Relaxed structures from a DFT study of the intrinsic stacking fault on (111) in a random zinc-blende CdTe0.833Se0.167 alloy

They can include metastable forms and reference structures, such as a clean host or a free molecule. Learned potentials proposed many of the starting structures, and made any amorphous part.

The alloy (Cd72Se12Te60), relaxed in r2SCAN:
144
Lattice="13.7572 -7.9427 0 0 15.8854 0 0 -2.6476 22.479" pbc="T T T"
Cd 9.131 -2.636 0.436
Cd 4.614 5.305 0.435
Cd 2.159 9.333 0.41
Cd 0.097 13.146 0.418
Cd 4.409 13.141 0.407
Cd 11.489 -6.596 0.476
Cd 6.901 1.3 0.505
Cd 2.294 1.356 0.479
Cd 9.236 5.248 0.465
Cd 0.01 5.469 0.534
Cd 6.866 9.256 0.463
Cd 11.564 1.275 0.602
Te 4.523 -2.666 3.246
Se 13.743 -2.576 3.23
Te 11.497 -6.553 3.303
Te 9.219 -2.599 3.261
Te 6.937 1.331 3.332
Se 11.509 1.305 3.296
Te 2.269 1.369 3.304
Te 9.226 5.234 3.299
Te 13.744 5.226 3.26
Te 4.568 5.289 3.266
Te 2.189 9.244 3.253
Te 6.87 9.265 3.289
Cd 11.576 -1.251 4.106
Cd 9.161 -5.255 4.226
Cd 6.853 -1.359 4.191
Cd 2.236 -1.309 4.235
Cd 0.011 2.849 4.183
Cd 2.198 6.556 4.16
Cd 6.901 6.588 4.201
Cd 11.5 6.659 4.217
Cd 4.519 10.553 4.203
Cd 4.603 2.643 4.258
Cd 9.327 2.553 4.266
Cd 13.648 2.585 4.303
Te 11.492 -1.242 6.938
Te 6.887 -1.321 7.028
Se 9.257 2.623 6.96
Se 13.696 2.644 6.987
Te 0.024 2.687 7.033
Te 2.273 6.618 7.006
Te 6.911 6.556 7.025
Te 4.526 10.576 7.032
Te 9.158 -5.27 7.054
Te 2.232 -1.349 7.06
Te 4.607 2.642 7.085
Te 11.483 6.565 7.053
Cd 11.474 -3.894 7.938
Cd 9.187 0.111 7.876
Cd 11.464 3.841 7.89
Cd 7.052 3.851 7.877
Cd 0.014 8.075 7.896
Cd 2.138 11.834 7.908
Cd 6.828 -3.975 8.024
Cd 4.564 -0.044 7.987
Cd 4.607 7.906 7.964
Cd 9.182 7.938 7.966
Cd 13.725 -7.909 8.058
Cd 2.307 3.996 8.094
Te 9.205 0.019 10.717
Se 0.012 0.057 10.743
Te 6.869 3.929 10.713
Te 11.491 3.962 10.727
Te 0.018 7.942 10.725
Te 2.256 11.941 10.75
Te 11.534 -3.967 10.762
Te 4.52 0.003 10.816
Se 2.278 3.939 10.771
Te 4.581 7.907 10.8
Te 9.188 7.954 10.797
Te 6.859 -3.985 10.859
Cd 11.571 -6.659 11.647
Cd 2.176 1.391 11.632
Cd 4.49 5.19 11.634
Cd 13.743 5.459 11.62
Cd 9.213 -2.636 11.704
Cd 6.885 1.286 11.713
Cd 0.132 5.273 11.66
Cd 9.163 5.268 11.676
Cd 2.277 9.285 11.73
Cd 4.546 -2.648 11.82
Cd 11.498 1.315 11.778
Cd 6.875 9.232 11.845
Te 11.43 -6.598 14.484
Se 4.583 -2.694 14.508
Te 9.124 -2.663 14.538
Te 6.882 1.246 14.544
Te 2.291 1.317 14.477
Te 0.038 5.338 14.509
Te 4.59 5.298 14.475
Te 9.154 5.327 14.507
Se 6.847 9.297 14.529
Te 0.031 13.273 14.462
Te 11.5 1.292 14.615
Te 2.319 9.287 14.56
Cd 6.765 -4.027 15.359
Cd 11.487 -3.94 15.445
Cd 4.558 -0.155 15.382
Cd 6.869 3.932 15.428
Cd 11.481 4.006 15.443
Cd 4.683 7.981 15.405
Cd 9.051 8.03 15.395
Cd 2.374 11.983 15.414
Cd 13.728 -7.916 15.463
Cd 2.303 3.967 15.499
Cd 9.185 -0.03 15.593
Cd 0.063 7.941 15.661
Te 6.878 -3.934 18.207
Te 4.606 -0.018 18.228
Te 4.54 7.953 18.25
Te 9.164 7.973 18.238
Te 13.747 -7.932 18.285
Te 11.493 -3.871 18.287
Se 9.22 -0.006 18.272
Te 6.904 3.926 18.259
Te 11.47 3.893 18.272
Te 2.245 4.027 18.327
Te 2.277 11.861 18.259
Se 13.749 -0.031 18.353
Cd 7.002 1.229 19.134
Cd 11.477 1.178 19.13
Cd 11.455 -6.548 19.212
Cd 4.561 -2.666 19.219
Cd 9.158 -2.53 19.158
Cd 2.313 1.341 19.208
Cd 4.618 5.288 19.199
Cd 9.192 5.302 19.186
Cd 13.749 5.282 19.205
Cd 6.848 9.293 19.186
Cd 2.177 9.198 19.258
Cd 13.743 -2.526 19.37
Te 11.502 -6.558 22.041
Te 4.576 -2.683 22.04
Te 9.232 -2.61 22.005
Te 11.526 1.236 21.976
Te 6.91 1.299 21.972
Te 2.256 1.379 22.036
Te 4.516 5.34 22.021
Te 9.188 5.285 22.019
Se 2.244 9.206 21.955
Te 6.815 9.274 22.006
Te 0.021 13.195 22.03
Se 13.74 -2.596 22.069

The alloy (Cd72Se12Te60), relaxed in r2SCAN:
144
Lattice="13.7572 -7.9427 0 0 15.8854 0 2.2929 1.3238 22.4797" pbc="T T T"
Cd 9.121 -2.642 0.422
Cd 4.616 5.303 0.436
Cd 2.156 9.324 0.418
Cd 4.417 13.144 0.401
Cd 0.094 13.15 0.425
Cd 13.768 -2.462 0.537
Cd 6.891 1.303 0.49
Cd 2.293 1.363 0.472
Cd 9.245 5.243 0.474
Cd 6.864 9.257 0.468
Cd 11.488 9.287 0.474
Cd 11.581 1.275 0.607
Se 13.74 -2.577 3.233
Te 4.523 13.218 3.24
Te 9.215 -2.605 3.252
Te 6.935 1.33 3.321
Se 11.511 1.302 3.299
Te 2.269 1.372 3.298
Te 9.227 5.23 3.305
Te 13.74 5.223 3.265
Te 4.566 5.285 3.266
Te 2.184 9.239 3.259
Te 6.864 9.264 3.292
Te 11.493 9.333 3.303
Cd 11.571 -1.256 4.106
Cd 13.767 -5.098 4.184
Cd 6.854 -1.36 4.184
Cd 2.196 6.55 4.165
Cd 6.9 6.585 4.198
Cd 11.499 6.663 4.219
Cd 4.514 10.554 4.202
Cd 9.156 10.629 4.23
Cd 2.234 14.579 4.224
Cd 9.324 2.547 4.264
Cd 4.605 2.639 4.261
Cd 13.646 2.583 4.31
Te 11.495 -1.24 6.938
Te 13.784 -5.264 7.036
Te 6.89 -1.32 7.021
Se 9.261 2.624 6.96
Se 13.695 2.645 6.993
Te 2.272 6.615 7.009
Te 6.911 6.56 7.021
Te 4.518 10.579 7.03
Te 2.231 14.544 7.049
Te 4.615 2.639 7.088
Te 11.481 6.578 7.053
Te 9.151 10.616 7.058
Cd 11.474 -3.897 7.925
Cd 9.188 0.111 7.876
Cd 13.773 0.133 7.908
Cd 7.058 3.857 7.876
Cd 11.464 3.856 7.88
Cd 2.132 11.846 7.903
Cd 4.565 -0.051 7.984
Cd 4.605 7.908 7.958
Cd 9.177 7.939 7.977
Cd 6.818 11.914 8.023
Cd 2.312 3.99 8.089
Cd 13.728 7.969 8.077
Te 11.53 -3.976 10.746
Te 9.199 0.018 10.715
Te 13.785 0.007 10.736
Te 6.877 3.939 10.711
Te 11.498 3.994 10.719
Te 2.25 11.961 10.746
Te 4.512 -0.015 10.813
Se 2.285 3.931 10.766
Te 4.582 7.91 10.793
Te 9.182 7.943 10.81
Se 13.77 7.977 10.763
Te 6.836 11.9 10.86
Cd 13.888 -2.679 11.637
Cd 2.175 1.383 11.63
Cd 4.492 5.195 11.625
Cd 11.571 9.219 11.637
Cd 9.202 -2.65 11.678
Cd 6.866 1.291 11.686
Cd 11.493 1.348 11.734
Cd 9.171 5.258 11.713
Cd 13.751 5.443 11.692
Cd 2.295 9.314 11.717
Cd 6.875 9.233 11.848
Cd 4.531 13.231 11.863
Te 9.111 -2.684 14.511
Te 13.794 -2.622 14.481
Te 2.29 1.3 14.472
Te 6.844 1.26 14.514
Te 4.603 5.314 14.469
Te 9.176 5.305 14.548
Te 13.808 5.293 14.549
Te 2.368 9.346 14.548
Se 6.852 9.295 14.531
Te 11.438 9.27 14.472
Te 11.486 1.348 14.562
Se 4.555 13.173 14.555
Cd 11.476 -3.953 15.422
Cd 4.555 -0.168 15.397
Cd 6.864 3.929 15.446
Cd 4.688 7.987 15.425
Cd 9.053 8.024 15.381
Cd 6.754 11.856 15.378
Cd 9.178 -0.02 15.462
Cd 13.832 0.035 15.473
Cd 2.321 3.96 15.456
Cd 13.729 7.961 15.472
Cd 11.49 4.006 15.574
Cd 2.386 11.978 15.611
Te 4.552 -0.095 18.248
Te 9.178 7.925 18.222
Te 6.79 11.915 18.229
Te 11.483 -3.951 18.26
Te 9.2 0.044 18.287
Te 13.793 0.094 18.308
Te 2.299 3.971 18.28
Te 6.909 3.972 18.277
Se 11.518 3.981 18.259
Te 13.751 7.862 18.291
Te 4.552 8.003 18.271
Se 2.287 11.896 18.315
Cd 9.128 -2.653 19.15
Cd 13.779 5.145 19.129
Cd 9.312 5.235 19.13
Cd 13.773 -2.585 19.228
Cd 2.287 1.299 19.202
Cd 6.832 1.295 19.192
Cd 11.48 1.471 19.188
Cd 4.603 5.336 19.207
Cd 6.898 9.26 19.208
Cd 11.468 9.264 19.198
Cd 2.301 9.398 19.335
Cd 4.451 13.154 19.295
Te 9.102 -2.652 21.981
Te 2.315 1.282 22.028
Te 6.858 1.289 22.023
Te 11.533 1.368 22.028
Te 13.825 5.204 21.975
Te 9.211 5.281 21.969
Te 4.545 5.361 22.035
Se 2.282 9.321 22.046
Te 6.807 9.31 22.026
Te 11.476 9.25 22.029
Se 4.535 13.173 21.979
Te 13.799 -2.586 22.053

The alloy (Cd72Se12Te60), relaxed in r2SCAN:
144
Lattice="13.7572 -7.9427 0 0 15.8854 0 -2.2929 1.3238 22.479" pbc="T T T"
Cd 9.136 -2.637 0.434
Cd 4.61 5.31 0.43
Cd 2.165 9.32 0.412
Cd 4.415 13.14 0.406
Cd 0.092 13.151 0.417
Cd 11.488 -6.589 0.485
Cd 6.896 1.305 0.503
Cd 2.289 1.352 0.467
Cd 9.245 5.247 0.477
Cd 0 5.469 0.532
Cd 6.858 9.254 0.47
Cd 11.569 1.283 0.598
Se -0.017 5.364 3.229
Te 4.526 13.215 3.246
Te 11.499 -6.55 3.309
Te 9.222 -2.606 3.26
Te 6.938 1.33 3.331
Se 11.512 1.304 3.293
Te 2.272 1.368 3.295
Te 9.231 5.232 3.308
Te 4.568 5.288 3.262
Te 2.19 9.237 3.254
Te 6.866 9.263 3.294
Te -0.012 13.168 3.259
Cd 11.576 -1.251 4.107
Cd 9.159 -5.26 4.233
Cd 6.856 -1.362 4.186
Cd 0.018 2.847 4.185
Cd 2.197 6.549 4.161
Cd 6.902 6.584 4.2
Cd 11.505 6.663 4.216
Cd 4.515 10.551 4.209
Cd 2.239 14.577 4.23
Cd 9.329 2.548 4.263
Cd 4.605 2.642 4.258
Cd -0.107 10.526 4.303
Te 11.488 -1.24 6.939
Te 6.886 -1.321 7.022
Se 9.256 2.622 6.957
Te 0.029 2.687 7.036
Te 2.268 6.616 7.006
Te 6.911 6.56 7.023
Te 11.483 6.578 7.049
Se -0.064 10.59 6.988
Te 4.514 10.574 7.037
Te 9.153 -5.28 7.062
Te 4.614 2.645 7.086
Te 2.234 14.543 7.055
Cd 11.472 -3.898 7.926
Cd 9.182 0.111 7.879
Cd 7.058 3.858 7.878
Cd 11.458 3.854 7.87
Cd 0.011 8.077 7.9
Cd 2.129 11.846 7.912
Cd 4.567 -0.042 7.986
Cd 4.603 7.901 7.963
Cd 9.18 7.929 7.989
Cd 6.821 11.91 8.013
Cd -0.029 0.033 8.066
Cd 2.314 3.996 8.097
Te 11.531 -3.979 10.748
Te 9.195 0.025 10.718
Te 6.886 3.943 10.716
Te 11.479 3.992 10.708
Te 0.019 7.945 10.728
Se 0.01 0.046 10.751
Te 4.524 0.007 10.816
Se 2.291 3.933 10.774
Te 4.586 7.895 10.798
Te 9.189 7.924 10.822
Te 6.85 11.899 10.847
Te 2.246 11.96 10.755
Cd 11.568 -6.668 11.647
Cd 2.172 1.382 11.632
Cd 4.504 5.179 11.648
Cd 0.132 5.262 11.638
Cd 9.21 -2.642 11.675
Cd 6.876 1.309 11.717
Cd 11.493 1.353 11.728
Cd 2.292 9.297 11.705
Cd -0.031 13.395 11.654
Cd 9.167 5.246 11.763
Cd 6.88 9.232 11.831
Cd 4.546 13.242 11.825
Te 9.119 -2.663 14.507
Te 2.274 1.293 14.474
Te 6.865 1.286 14.547
Te 0.039 5.317 14.482
Te 4.625 5.279 14.494
Te 2.361 9.311 14.53
Se 6.864 9.301 14.512
Te 11.433 9.264 14.483
Te -0.014 13.247 14.503
Se 4.588 13.198 14.513
Te 11.483 1.367 14.559
Te 9.171 5.287 14.605
Cd 11.471 -3.953 15.411
Cd 4.563 -0.146 15.378
Cd 4.707 7.975 15.378
Cd 9.05 8.02 15.397
Cd 6.769 11.857 15.358
Cd 2.365 12.006 15.411
Cd 9.198 -0.009 15.487
Cd 2.316 3.952 15.468
Cd 0.044 7.974 15.479
Cd -0.034 15.889 15.489
Cd 6.874 3.929 15.576
Cd 11.491 3.992 15.657
Te 11.466 -3.96 18.248
Te 4.601 0.021 18.223
Te 4.631 7.905 18.22
Te 9.152 7.874 18.235
Te 6.867 11.914 18.211
Te 9.198 0.088 18.317
Te 2.329 3.975 18.292
Se 6.924 3.961 18.259
Te -0.044 8.006 18.314
Te 2.234 11.943 18.253
Te -0.033 15.823 18.315
Se 11.448 3.947 18.351
Cd 4.735 5.226 19.149
Cd 9.174 5.163 19.112
Cd 9.162 -2.606 19.191
Cd 2.278 1.298 19.208
Cd 6.867 1.445 19.171
Cd 0.008 5.327 19.215
Cd 2.34 9.263 19.165
Cd 6.895 9.267 19.215
Cd 11.424 9.263 19.193
Cd 4.566 13.245 19.188
Cd -0.13 13.157 19.289
Cd 11.455 1.449 19.365
Te 9.206 -2.592 22.025
Te 2.284 1.287 22.035
Te 6.939 1.365 22.015
Te 9.233 5.212 21.962
Te 4.625 5.282 21.982
Te -0.044 5.353 22.041
Te 11.473 9.227 22.021
Te 2.227 9.31 21.996
Te 6.894 9.256 22.038
Se -0.051 13.171 21.977
Te 4.527 13.239 22.006
Se 11.448 1.376 22.066

The alloy (Cd72Se12Te60), relaxed in r2SCAN:
144
Lattice="13.7572 -7.9427 0 0 15.8854 0 2.2929 1.3238 22.4793" pbc="T T T"
Cd 9.129 -2.638 0.423
Cd 2.317 1.356 0.445
Cd 2.14 9.324 0.396
Cd 0.109 13.161 0.448
Cd 4.459 13.171 0.409
Cd 13.755 -2.468 0.539
Cd 6.914 1.301 0.502
Cd 9.225 5.233 0.465
Cd 4.594 5.301 0.458
Cd 6.859 9.25 0.458
Cd 11.491 9.271 0.466
Cd 11.565 1.277 0.615
Se 13.739 -2.577 3.235
Te 2.177 9.24 3.243
Te 4.538 13.232 3.245
Te 9.221 -2.601 3.252
Te 6.944 1.33 3.328
Se 11.508 1.302 3.307
Te 2.279 1.369 3.275
Te 9.221 5.23 3.301
Te 13.747 5.229 3.284
Te 4.559 5.29 3.283
Te 6.864 9.264 3.282
Te 11.497 9.325 3.293
Cd 11.573 -1.255 4.115
Cd 13.774 -5.104 4.166
Cd 6.866 -1.356 4.201
Cd 2.188 6.559 4.171
Cd 6.9 6.589 4.203
Cd 11.493 6.659 4.221
Cd 4.509 10.556 4.18
Cd 9.161 10.626 4.214
Cd 2.246 14.586 4.232
Cd 4.607 2.636 4.253
Cd 9.327 2.552 4.274
Cd 13.648 2.582 4.313
Te 11.49 -1.241 6.947
Te 13.782 -5.265 7.019
Te 6.894 -1.317 7.033
Se 9.255 2.625 6.967
Se 13.693 2.644 6.997
Te 2.262 6.622 7.015
Te 6.906 6.562 7.026
Te 4.517 10.578 7.01
Te 9.154 10.607 7.043
Te 4.612 2.638 7.081
Te 11.476 6.576 7.056
Te 2.239 14.545 7.056
Cd 11.472 -3.904 7.919
Cd 9.19 0.115 7.894
Cd 13.764 0.136 7.922
Cd 7.05 3.858 7.877
Cd 11.461 3.853 7.882
Cd 2.137 11.843 7.9
Cd 4.571 -0.043 7.996
Cd 4.599 7.915 7.957
Cd 9.173 7.937 7.986
Cd 6.822 11.905 8
Cd 2.306 3.99 8.077
Cd 13.728 7.971 8.063
Te 11.528 -3.988 10.741
Te 9.204 0.027 10.735
Te 6.864 3.947 10.712
Te 11.49 3.991 10.719
Se 13.779 7.981 10.749
Te 2.27 11.958 10.741
Te 4.537 0.006 10.825
Te 13.769 0.005 10.751
Se 2.278 3.929 10.753
Te 4.576 7.923 10.793
Te 9.177 7.945 10.819
Te 6.854 11.894 10.834
Cd 13.881 -2.689 11.63
Cd 2.184 1.384 11.623
Cd 4.473 5.206 11.611
Cd 13.756 5.44 11.646
Cd 11.576 9.205 11.635
Cd 9.207 -2.651 11.667
Cd 6.886 1.315 11.722
Cd 9.159 5.258 11.709
Cd 2.28 9.31 11.72
Cd 11.491 1.359 11.767
Cd 6.868 9.241 11.85
Cd 4.566 13.241 11.824
Te 4.576 5.326 14.447
Te 9.116 -2.68 14.494
Te 13.777 -2.653 14.469
Te 2.292 1.29 14.462
Te 9.146 5.297 14.539
Te 13.81 5.287 14.489
Te 2.34 9.332 14.548
Se 6.827 9.305 14.531
Te 11.453 9.253 14.467
Se 4.6 13.188 14.509
Te 6.884 1.298 14.551
Te 11.475 1.355 14.597
Cd 6.753 -1.399 15.413
Cd 11.444 -1.357 15.428
Cd 4.571 2.675 15.422
Cd 11.497 6.604 15.436
Cd 6.852 6.758 15.372
Cd 9.072 10.506 15.361
Cd 4.678 10.665 15.446
Cd 2.428 14.487 15.401
Cd 13.756 -5.311 15.455
Cd 2.292 6.656 15.457
Cd 9.152 2.654 15.596
Cd 13.795 2.661 15.597
Te 6.882 6.605 18.211
Te 9.159 10.549 18.205
Te 2.32 14.506 18.245
Te 13.76 -5.3 18.28
Te 6.855 -1.307 18.254
Te 11.461 -1.257 18.26
Se 9.22 2.64 18.277
Se 13.748 2.63 18.29
Te 4.626 2.668 18.256
Te 11.484 6.526 18.263
Te 2.255 6.708 18.291
Te 4.525 10.61 18.302
Cd 9.172 -2.664 19.14
Cd 7.01 1.389 19.144
Cd 11.483 1.455 19.138
Cd 9.152 5.175 19.135
Cd 13.743 -2.63 19.225
Cd 2.326 1.293 19.185
Cd 13.791 5.153 19.164
Cd 4.551 5.339 19.197
Cd 11.456 9.204 19.189
Cd 6.848 9.255 19.206
Cd 2.16 9.354 19.333
Cd 4.607 13.247 19.352
Te 9.12 -2.657 21.976
Te 2.327 1.279 22.017
Te 6.9 1.305 21.986
Te 11.54 1.364 21.992
Te 13.835 5.215 22.008
Te 9.177 5.274 21.979
Te 4.534 5.361 22.03
Te 11.472 9.239 22.022
Se 2.253 9.314 22.045
Te 6.794 9.303 22.028
Se 4.567 13.197 22.027
Te 13.795 -2.6 22.053

The alloy (Cd72Se12Te60), relaxed in r2SCAN:
144
Lattice="13.7572 -7.9427 0 0 15.8854 0 -2.2929 1.3238 22.4798" pbc="T T T"
Cd 9.152 -2.653 0.445
Cd 4.586 5.336 0.443
Cd 2.15 9.327 0.407
Cd 0.111 13.146 0.41
Cd 4.433 13.146 0.418
Cd 11.489 -6.604 0.473
Cd 6.915 1.297 0.475
Cd 2.3 1.351 0.462
Cd 9.23 5.247 0.498
Cd -0.002 5.479 0.526
Cd 6.842 9.245 0.451
Cd 11.587 1.276 0.611
Se -0.022 5.369 3.225
Te 2.18 9.24 3.248
Te 11.496 -6.557 3.298
Te 9.225 -2.608 3.268
Te 6.945 1.329 3.31
Se 11.516 1.303 3.305
Te 2.273 1.369 3.289
Te 9.223 5.234 3.326
Te 4.554 5.301 3.272
Te 6.857 9.258 3.277
Te -0.006 13.168 3.257
Te 4.53 13.223 3.253
Cd 11.576 -1.252 4.119
Cd 9.153 -5.269 4.218
Cd 6.862 -1.355 4.188
Cd 4.611 2.643 4.238
Cd 0.014 2.847 4.169
Cd 2.184 6.558 4.172
Cd 6.892 6.589 4.212
Cd 11.508 6.659 4.217
Cd 4.51 10.551 4.193
Cd 2.238 14.581 4.234
Cd 9.327 2.545 4.267
Cd -0.107 10.532 4.312
Te 9.152 -5.284 7.046
Te 6.895 -1.316 7.024
Te 11.493 -1.242 6.95
Se 9.258 2.621 6.962
Te 0.027 2.679 7.021
Te 2.264 6.622 7.015
Te 6.903 6.564 7.034
Se -0.06 10.589 6.996
Te 4.519 10.577 7.021
Te 4.616 2.644 7.069
Te 11.486 6.574 7.052
Te 2.24 14.545 7.059
Cd 11.471 -3.907 7.917
Cd 9.19 0.113 7.891
Cd 7.055 3.857 7.873
Cd 11.461 3.852 7.877
Cd 0.009 8.08 7.92
Cd 2.139 11.844 7.906
Cd 4.575 -0.038 7.986
Cd 4.596 7.915 7.971
Cd 9.181 7.93 7.982
Cd 6.825 11.91 8.003
Cd -0.026 0.03 8.068
Cd 2.31 3.99 8.076
Te 11.523 -3.997 10.739
Te 9.2 0.024 10.732
Te 6.867 3.951 10.708
Te 11.485 3.988 10.714
Te 0.008 7.947 10.749
Te 2.268 11.959 10.747
Se 0.02 0.038 10.755
Te 4.537 0.015 10.816
Se 2.275 3.932 10.753
Te 4.562 7.928 10.806
Te 9.183 7.933 10.815
Te 6.851 11.898 10.837
Cd 2.184 1.386 11.621
Cd 4.475 5.205 11.606
Cd 0.114 5.251 11.626
Cd 11.573 9.2 11.647
Cd -0.008 13.379 11.642
Cd 9.209 -2.653 11.667
Cd 6.886 1.321 11.72
Cd 9.16 5.252 11.724
Cd 2.262 9.315 11.741
Cd 4.563 -2.632 11.821
Cd 11.487 1.357 11.76
Cd 6.876 9.236 11.828
Te 4.589 5.318 14.441
Te 9.13 -2.679 14.494
Te 2.293 1.293 14.46
Te 6.895 1.307 14.548
Te 0.003 5.29 14.464
Te 11.452 9.244 14.48
Se 6.85 9.293 14.508
Te 0.04 13.222 14.486
Se 4.597 13.205 14.505
Te 11.471 1.359 14.593
Te 9.157 5.286 14.555
Te 2.309 9.339 14.569
Cd 6.768 -1.393 15.394
Cd 11.442 -1.339 15.448
Cd 4.577 2.668 15.425
Cd 2.294 6.639 15.424
Cd 6.862 6.752 15.37
Cd 9.075 10.511 15.371
Cd 4.696 10.657 15.369
Cd 2.405 14.487 15.393
Cd -0.001 2.633 15.451
Cd 11.503 6.599 15.466
Cd 9.162 2.644 15.628
Cd -0.001 10.618 15.643
Te 6.895 -1.29 18.232
Te 6.899 6.599 18.212
Te 4.571 10.594 18.21
Te 9.162 10.572 18.218
Te 2.273 14.507 18.239
Te 11.459 -1.219 18.286
Te 0.004 2.648 18.275
Te 4.635 2.646 18.26
Se 9.238 2.627 18.313
Te 11.483 6.527 18.295
Te 2.262 6.664 18.253
Se -0.08 10.604 18.342
Cd 2.169 9.362 19.124
Cd 4.614 -2.639 19.194
Cd 9.189 -2.649 19.186
Cd 2.323 1.295 19.191
Cd 7.022 1.392 19.175
Cd 9.154 5.16 19.16
Cd -0.031 5.318 19.214
Cd 4.57 5.323 19.183
Cd 6.862 9.248 19.211
Cd 11.455 9.216 19.187
Cd 11.453 1.443 19.309
Cd 0.019 13.118 19.28
Te 9.218 -2.604 22.024
Te 2.293 1.286 22.023
Te 6.974 1.348 22.021
Se 11.447 1.377 22.028
Te 9.228 5.214 22.006
Te 4.595 5.297 22.015
Te -0.049 5.355 22.044
Te 6.885 9.247 22.037
Te 11.486 9.221 22.018
Te 2.198 9.325 21.967
Se -0.021 13.175 21.976
Te 4.538 13.238 22.015

The alloy (Cd72Se12Te60), relaxed in r2SCAN:
144
Lattice="13.7572 -7.9427 0 0 15.8854 0 0 -2.6476 22.4804" pbc="T T T"
Cd 11.489 -6.63 0.433
Cd 4.606 5.308 0.441
Cd 6.864 9.238 0.449
Cd 2.156 9.356 0.383
Cd 4.419 13.154 0.413
Cd 9.133 -2.667 0.459
Cd 6.917 1.318 0.483
Cd 2.293 1.353 0.466
Cd 9.24 5.257 0.506
Cd 0.103 13.168 0.453
Cd 11.566 1.3 0.582
Cd 0.003 5.443 0.555
Te 4.53 -2.664 3.25
Se 13.738 -2.584 3.245
Te 2.184 9.248 3.234
Te 11.498 -6.568 3.268
Te 9.224 -2.612 3.278
Te 6.943 1.336 3.316
Se 11.509 1.314 3.285
Te 2.269 1.365 3.291
Te 9.225 5.235 3.329
Te 13.748 5.229 3.286
Te 4.56 5.29 3.27
Te 6.868 9.256 3.275
Cd 11.575 -1.241 4.106
Cd 9.167 -5.277 4.217
Cd 6.86 -1.352 4.187
Cd 2.245 -1.305 4.243
Cd 4.605 2.637 4.247
Cd 0.004 2.832 4.174
Cd 2.192 6.564 4.158
Cd 6.892 6.588 4.21
Cd 11.502 6.666 4.229
Cd 4.517 10.548 4.187
Cd 9.328 2.547 4.273
Cd 13.65 2.58 4.308
Te 11.491 -1.234 6.94
Te 9.157 -5.282 7.044
Te 6.892 -1.312 7.024
Se 9.254 2.626 6.967
Se 13.696 2.645 6.993
Te 0.023 2.678 7.024
Te 2.265 6.628 7.005
Te 6.905 6.566 7.032
Te 4.521 10.578 7.016
Te 2.239 -1.341 7.067
Te 4.613 2.642 7.075
Te 11.482 6.577 7.062
Cd 11.472 -3.897 7.914
Cd 9.189 0.115 7.891
Cd 7.05 3.86 7.877
Cd 11.463 3.85 7.88
Cd 0.009 8.08 7.917
Cd 2.139 11.84 7.905
Cd 6.827 -3.974 7.995
Cd 4.573 -0.039 7.995
Cd 4.598 7.915 7.966
Cd 9.177 7.936 7.991
Cd 13.73 -7.912 8.073
Cd 2.309 3.996 8.068
Te 11.528 -3.992 10.736
Te 9.2 0.023 10.732
Se 2.28 3.931 10.745
Te 6.858 3.95 10.713
Te 11.487 3.98 10.718
Te 0.008 7.945 10.747
Te 2.268 11.948 10.748
Te 6.855 -3.991 10.829
Se 0.02 0.036 10.757
Te 4.531 0.008 10.824
Te 4.574 7.922 10.801
Te 9.184 7.94 10.822
Cd 11.578 -6.678 11.647
Cd 2.179 1.39 11.622
Cd 4.468 5.207 11.624
Cd 0.124 5.25 11.621
Cd 13.752 5.433 11.642
Cd 9.21 -2.655 11.663
Cd 6.883 1.316 11.714
Cd 9.159 5.252 11.707
Cd 2.273 9.299 11.732
Cd 4.565 -2.645 11.817
Cd 11.487 1.349 11.771
Cd 6.875 9.24 11.841
Te 11.458 -6.622 14.481
Se 4.602 -2.691 14.501
Te 9.13 -2.683 14.49
Te 2.278 1.309 14.461
Te 6.881 1.304 14.542
Te 0.02 5.289 14.46
Te 4.564 5.331 14.462
Te 9.149 5.295 14.536
Se 6.842 9.302 14.521
Te 0.044 13.228 14.484
Te 11.472 1.343 14.604
Te 2.331 9.312 14.56
Cd 9.074 -5.375 15.38
Cd 2.42 -1.385 15.368
Cd 6.77 -1.397 15.388
Cd 11.456 -1.369 15.445
Cd 4.568 2.673 15.425
Cd 11.495 6.612 15.437
Cd 6.852 6.754 15.362
Cd 4.683 10.657 15.401
Cd 13.751 -5.291 15.485
Cd 2.273 6.64 15.502
Cd 9.15 2.651 15.594
Cd 0.032 10.604 15.597
Te 9.162 -5.319 18.226
Te 2.307 -1.351 18.21
Te 6.903 -1.303 18.226
Te 6.884 6.598 18.202
Te 4.538 10.598 18.248
Te 13.754 -5.258 18.315
Te 11.492 -1.285 18.282
Se 9.227 2.639 18.274
Se 13.735 2.64 18.287
Te 4.625 2.652 18.257
Te 11.475 6.548 18.265
Te 2.215 6.663 18.342
Cd 7.016 1.385 19.136
Cd 11.477 1.425 19.126
Cd 9.155 5.173 19.138
Cd 0.034 13.116 19.142
Cd 11.463 -6.664 19.209
Cd 9.193 -2.651 19.196
Cd 4.619 -2.625 19.22
Cd 2.307 1.307 19.197
Cd 4.559 5.328 19.184
Cd 6.851 9.25 19.189
Cd 2.172 9.353 19.257
Cd 13.713 -2.639 19.42
Te 11.5 -6.58 22.042
Te 4.589 -2.671 22.042
Te 9.245 -2.639 22.037
Te 6.919 1.331 21.979
Te 11.533 1.282 21.981
Te 2.253 1.377 22.031
Te 4.502 5.339 22.013
Te 9.175 5.26 21.983
Se 2.243 9.245 21.96
Te 6.813 9.261 22.011
Te 0.037 13.185 21.982
Se 13.737 -2.618 22.107
